Relaxed point defects in SiTeS (P21/c)

Each is one defect in a periodic cell, named by the atoms that it adds and removes. Nearby atoms may have rearranged, and its site needn't be the most stable one. Unless it was free, the lattice is the bulk crystal's, which may come from another functional.

Ir in place of one Si atom (IrS16Si15Te16, charge -1), loosely relaxed in r2SCAN+rVV10:
48
Lattice="5.2319 -7.6883 5.7014 5.2319 7.6883 5.7014 -4.3938 0 12.5922" pbc="T T T"
Te 1.351 1.512 2.978
Te 3.26 4.646 5.472
Te 3.299 -3.013 5.643
S 3.873 0.913 5.685
S -0.778 -0.849 6.103
Si 5.886 0.992 6.427
Si -1.531 0.943 7.048
Si 3.512 4.795 7.961
Si 3.409 -2.845 8.163
Te 1.934 -0.927 8.77
S 2.833 2.934 8.806
S 5.507 4.788 8.768
S 2.901 -4.793 8.915
Te 6.156 0.899 8.93
S 5.319 -2.623 9.098
Te -1.433 0.677 9.519
Si 4.832 2.918 9.572
Si 4.881 -4.624 9.731
S 9.118 0.952 11.219
Si 2.333 -0.988 11.276
Te 1.124 4.701 11.781
Te 1.138 -3.062 11.983
S 4.368 -0.912 11.958
S 1.68 0.914 12.026
Te 5.038 2.979 12.092
Te 5.039 -4.696 12.25
S -3.094 -0.764 12.433
Si 3.703 0.962 12.743
Te 7.495 -0.811 14.29
Si 1.352 4.777 14.311
Si 1.153 -3.135 14.53
S 0.285 -5.028 14.972
Te -0.137 -1.024 15.017
S 0.746 2.826 15.02
S 3.357 4.744 15.094
Te 4.027 0.812 15.239
S 2.934 -3.34 15.658
Si 2.709 2.851 15.856
Si 2.086 -5.339 16.159
Si 7.661 -0.944 16.802
Si 0.158 -0.974 17.517
S 6.958 0.916 17.598
Ir 1.756 -6.118 18.248
S 2.185 -0.874 18.226
Te 2.799 3.019 18.357
Te 2.966 -4.297 19.373
Te 5.145 -0.976 20.641
Si 5.395 -0.932 23.181

Ir in place of one Si atom (IrS16Si15Te16, charge +1, atomic moments summing to 1.4 μB), loosely relaxed in r2SCAN+rVV10:
48
Lattice="5.2319 -7.6883 5.7014 5.2319 7.6883 5.7014 -4.3938 0 12.5922" pbc="T T T"
Ir 0.708 1.013 0.787
Te 0.979 0.951 3.312
Te 3.346 -3.066 5.583
Te 3.196 4.511 5.552
S 3.859 0.882 5.703
S -0.84 -0.888 6.269
Si 5.873 0.985 6.464
Si -1.566 0.957 7.093
Si 3.489 -2.852 8.096
Si 3.475 4.781 8.054
Te 2.119 -0.854 8.718
S 5.479 4.782 8.816
S 2.84 -4.743 8.899
S 5.477 -2.822 8.932
S 2.799 2.931 8.901
Te 6.131 0.887 8.975
Te -1.342 0.817 9.617
Si 4.816 2.912 9.647
Si 4.814 -4.697 9.707
Si 2.37 -0.96 11.232
S 9.099 0.733 11.412
Te 1.113 4.668 11.803
Te 1.058 -3.002 11.873
S 4.368 -0.925 12.012
S 1.702 0.94 11.98
Te 5.022 -4.696 12.221
Te 5.057 3 12.157
S -3.186 -1.003 12.514
Si 3.703 0.974 12.761
Si 1.268 4.801 14.322
Si 1.287 -2.89 14.386
Te 7.427 -0.822 14.363
Te -0.061 -0.876 15.009
S 0.597 2.914 15.093
S 3.25 4.799 15.141
S 0.615 -4.772 15.188
S 3.294 -2.911 15.165
Te 3.937 0.883 15.269
Si 2.619 -4.792 15.945
Si 2.593 2.896 15.901
Si 7.627 -0.944 16.882
Si 0.194 -0.98 17.515
S 6.916 0.921 17.675
S 2.194 -0.882 18.282
Te 2.796 3.026 18.417
Te 2.833 -4.566 18.513
Te 5.083 -0.91 20.629
Si 5.281 -1.15 23.115

Ir in place of one Si atom (IrS16Si15Te16, charge +3), loosely relaxed in r2SCAN+rVV10:
48
Lattice="5.2319 -7.6883 5.7014 5.2319 7.6883 5.7014 -4.3938 0 12.5922" pbc="T T T"
Te 0.788 0.886 3.181
Si 4.443 -1.057 4.936
Te 3.315 -3.167 5.637
Te 3.891 4.304 5.56
S 3.578 0.718 5.839
S -0.763 -0.935 6.283
Si 5.543 0.833 6.652
Si -1.445 0.965 7.047
Si 3.444 -2.833 8.128
Si 3.728 4.786 8.184
Te 2.125 -0.807 8.782
S 5.473 -2.909 8.888
S 2.9 2.967 8.91
S 2.708 -4.685 8.958
S 5.671 4.722 9.03
Te 6.113 0.8 9.086
Te -1.304 0.861 9.559
Si 4.703 -4.731 9.67
Si 4.863 2.861 9.807
Si 2.502 6.766 11.138
Si 2.3 -0.965 11.294
S 9.165 0.647 11.462
Te 1.062 4.768 11.684
Te 0.961 -2.995 11.904
S 1.623 0.941 12.038
Te 5.171 -4.718 12.127
S 4.28 -0.939 12.146
Te 4.981 2.969 12.303
S -2.884 -0.878 12.453
Si 3.596 0.957 12.863
Ir -3.58 1.103 13.316
Si 1.204 4.843 14.195
Te 7.687 -0.778 14.277
Si 1.211 -2.851 14.391
S 0.455 2.94 14.911
Te -0.149 -0.847 15.044
S 3.259 -2.879 15.061
S 0.568 -4.733 15.22
S 3.132 4.799 15.157
Te 3.782 0.873 15.42
Si 2.618 -4.765 15.832
Si 2.394 2.894 15.789
Si 0.402 6.689 17.313
S 7.066 0.981 17.554
S 2.056 -0.842 18.337
Te 2.97 -4.572 18.389
Te 2.101 3.193 18.425
Te 5.102 -0.84 20.592

Ir in place of one Si atom (IrS16Si15Te16, charge -3), loosely relaxed in r2SCAN+rVV10:
48
Lattice="5.2319 -7.6883 5.7014 5.2319 7.6883 5.7014 -4.3938 0 12.5922" pbc="T T T"
Te 0.985 0.979 2.935
Te 3.296 4.707 5.495
Te 3.3 -2.968 5.626
S 3.849 0.98 5.624
S -0.732 -0.92 6.262
Si 5.853 1.034 6.394
Si -1.444 0.95 7.083
Si 3.514 4.839 7.977
Si 3.5 -2.879 8.151
Te 2.049 -0.916 8.762
S 2.813 2.969 8.802
S 5.508 4.786 8.809
S 2.879 -4.773 8.883
S 5.46 -2.816 8.948
Te 6.119 0.885 8.906
Si 4.96 -4.86 9.553
Te -1.343 0.864 9.558
Si 4.807 2.91 9.562
Si 2.509 6.696 11.17
Si 2.332 -1.034 11.274
S 9.125 0.973 11.334
Te 0.967 4.785 11.759
Te 1.11 -3.094 11.962
S 4.356 -0.967 12.006
S 1.677 0.875 12.022
Te 5.112 -4.738 12.102
Te 5.003 2.953 12.082
S -3.042 -0.764 12.456
Si 3.691 0.926 12.752
Te 7.498 -0.794 14.346
Si 1.211 4.779 14.298
Si 1.115 -3.134 14.539
S 0.282 -5.03 15.02
Te -0.197 -1.005 14.97
S 3.255 4.773 15.025
S 0.623 2.856 15.1
Te 4.009 0.856 15.25
S 2.818 -3.227 15.79
Si 2.641 2.897 15.845
Si 2.068 -5.255 16.326
Si 0.132 -0.922 17.468
S 7.049 0.899 17.626
S 2.15 -0.824 18.202
Ir 1.825 -6.088 18.437
Te 2.836 3.032 18.357
Te 3.337 -4.181 18.981
Te 5.142 -0.898 20.678
Si 5.448 -0.849 23.231

Ir in place of one Si atom (IrS16Si15Te16, charge -2, atomic moments summing to 0.6 μB), loosely relaxed in r2SCAN+rVV10:
48
Lattice="5.2319 -7.6883 5.7014 5.2319 7.6883 5.7014 -4.3938 0 12.5922" pbc="T T T"
Te 1.066 1.097 2.923
Te 3.287 4.709 5.479
Te 3.292 -2.972 5.625
S 3.852 0.973 5.633
S -0.791 -0.909 6.18
Si 5.857 1.033 6.398
Si -1.49 0.945 7.053
Si 3.507 4.823 7.966
Si 3.448 -2.867 8.15
Te 1.993 -0.917 8.76
S 2.819 2.956 8.797
S 5.501 4.798 8.787
S 2.864 -4.783 8.878
Te 6.131 0.905 8.905
S 5.388 -2.755 9.005
Te -1.389 0.767 9.528
Si 4.923 -4.805 9.577
Si 4.815 2.923 9.563
Si 2.441 6.732 11.132
Si 2.349 -1.007 11.266
S 9.157 0.985 11.303
Te 1.075 4.731 11.79
Te 1.162 -3.077 11.99
S 4.383 -0.924 11.961
S 1.687 0.893 12.02
Te 5.084 -4.747 12.117
Te 5.024 2.978 12.085
S -3.027 -0.737 12.443
Si 3.708 0.952 12.736
Te 7.462 -0.813 14.322
Si 1.307 4.802 14.323
Si 1.147 -3.127 14.548
S 0.289 -5.016 15.011
Te -0.153 -1.007 14.982
S 0.706 2.857 15.06
S 3.332 4.768 15.068
Te 4.015 0.848 15.237
S 2.907 -3.289 15.701
Si 2.687 2.887 15.854
Si 2.088 -5.301 16.248
Si 0.134 -0.928 17.485
S 6.991 0.919 17.61
S 2.157 -0.828 18.205
Ir 1.834 -6.061 18.383
Te 2.823 3.04 18.359
Te 3.135 -4.146 19.16
Te 5.163 -0.917 20.673
Si 5.458 -0.862 23.228

Ir in place of one Si atom (IrS16Si15Te16, atomic moments summing to 0.7 μB), loosely relaxed in r2SCAN+rVV10:
48
Lattice="5.2319 -7.6883 5.7014 5.2319 7.6883 5.7014 -4.3938 0 12.5922" pbc="T T T"
Te 1.415 1.577 2.786
Te 3.257 4.602 5.491
Te 3.266 -2.996 5.625
S 3.842 0.916 5.7
S -0.787 -0.875 6.156
Si 5.867 1.02 6.425
Si -1.525 0.944 7.048
Si 3.522 4.791 7.991
Si 3.39 -2.838 8.142
Te 1.925 -0.935 8.8
S 2.844 2.932 8.83
S 5.517 4.792 8.782
S 2.907 -4.807 8.882
Te 6.145 0.897 8.928
S 5.321 -2.62 9.049
Te -1.438 0.702 9.542
Si 4.844 2.925 9.599
Si 4.881 -4.617 9.666
S 9.08 0.889 11.218
Si 2.357 -0.999 11.3
Te 1.124 4.706 11.775
Te 1.198 -3.096 12.024
S 4.396 -0.906 11.96
S 1.691 0.901 12.039
Te 5.04 2.992 12.114
Te 5.142 -4.764 12.174
S -3.143 -0.762 12.447
Si 3.717 0.961 12.752
Te 7.503 -0.811 14.297
Si 1.374 4.768 14.298
Si 1.16 -3.124 14.566
S 0.289 -5.023 15.022
Te -0.127 -1.014 15.019
S 0.743 2.837 15.018
S 3.365 4.746 15.101
Te 4.024 0.809 15.25
S 2.924 -3.329 15.75
Si 2.709 2.849 15.862
Si 2.086 -5.322 16.196
Si 7.668 -0.94 16.814
Si 0.144 -0.96 17.522
S 6.972 0.933 17.596
S 2.171 -0.846 18.226
Ir 1.638 -6.163 18.342
Te 2.793 3.042 18.365
Te 2.962 -4.205 19.215
Te 5.136 -0.983 20.607
Si 5.36 -1.015 23.13

Ir in place of one Si atom (IrS16Si15Te16, charge +2, atomic moments summing to 0.7 μB), loosely relaxed in r2SCAN+rVV10:
48
Lattice="5.2319 -7.6883 5.7014 5.2319 7.6883 5.7014 -4.3938 0 12.5922" pbc="T T T"
Te 0.836 1.355 2.963
Te 3.635 4.724 5.421
S 3.962 0.605 5.666
Te 3.806 -3.42 5.758
S -1 -0.934 6.414
Si 3.816 4.835 7.948
Si 3.484 -2.829 8.259
S 3.036 2.953 8.61
Te 2.075 -0.815 8.672
Te 6.23 0.74 8.838
S 5.789 4.709 8.78
S 2.717 -4.667 9.063
S 5.341 -2.722 9.327
Si 4.999 2.829 9.482
Te -2.201 0.538 9.623
Si 4.665 -4.656 9.958
Si 2.355 -0.992 11.197
S 8.726 0.918 11.211
Te 1.055 4.638 11.695
Te 1.083 -3.053 11.859
S 4.375 -0.924 11.909
S 1.661 0.893 11.936
Te 5.062 2.961 11.989
Te 4.86 -4.751 12.483
S -3.086 -0.099 12.639
Si 3.697 0.964 12.647
Si 3.393 -6.753 12.757
Si 1.611 4.645 14.138
Te 7.793 -0.744 14.251
Si 1.058 -3.037 14.367
S 3.578 4.572 14.943
S -0.007 -4.804 14.966
Te -0.092 -0.931 15.041
S 0.812 2.862 14.97
Te 3.995 0.676 15.123
S 2.822 -3.342 15.579
Si 2.806 2.74 15.808
Si 1.657 -5.012 16.297
Si 7.605 -0.996 16.74
S 6.792 0.909 17.381
Si 0.449 -1.172 17.46
S 2.455 -0.954 18.179
Te 2.827 2.945 18.283
Ir 1.14 -5.546 18.441
Si 1.592 0.865 18.958
Te 2.966 -4.382 19.75
Te 5.795 -0.725 20.606
Si 5.5 -0.724 23.345
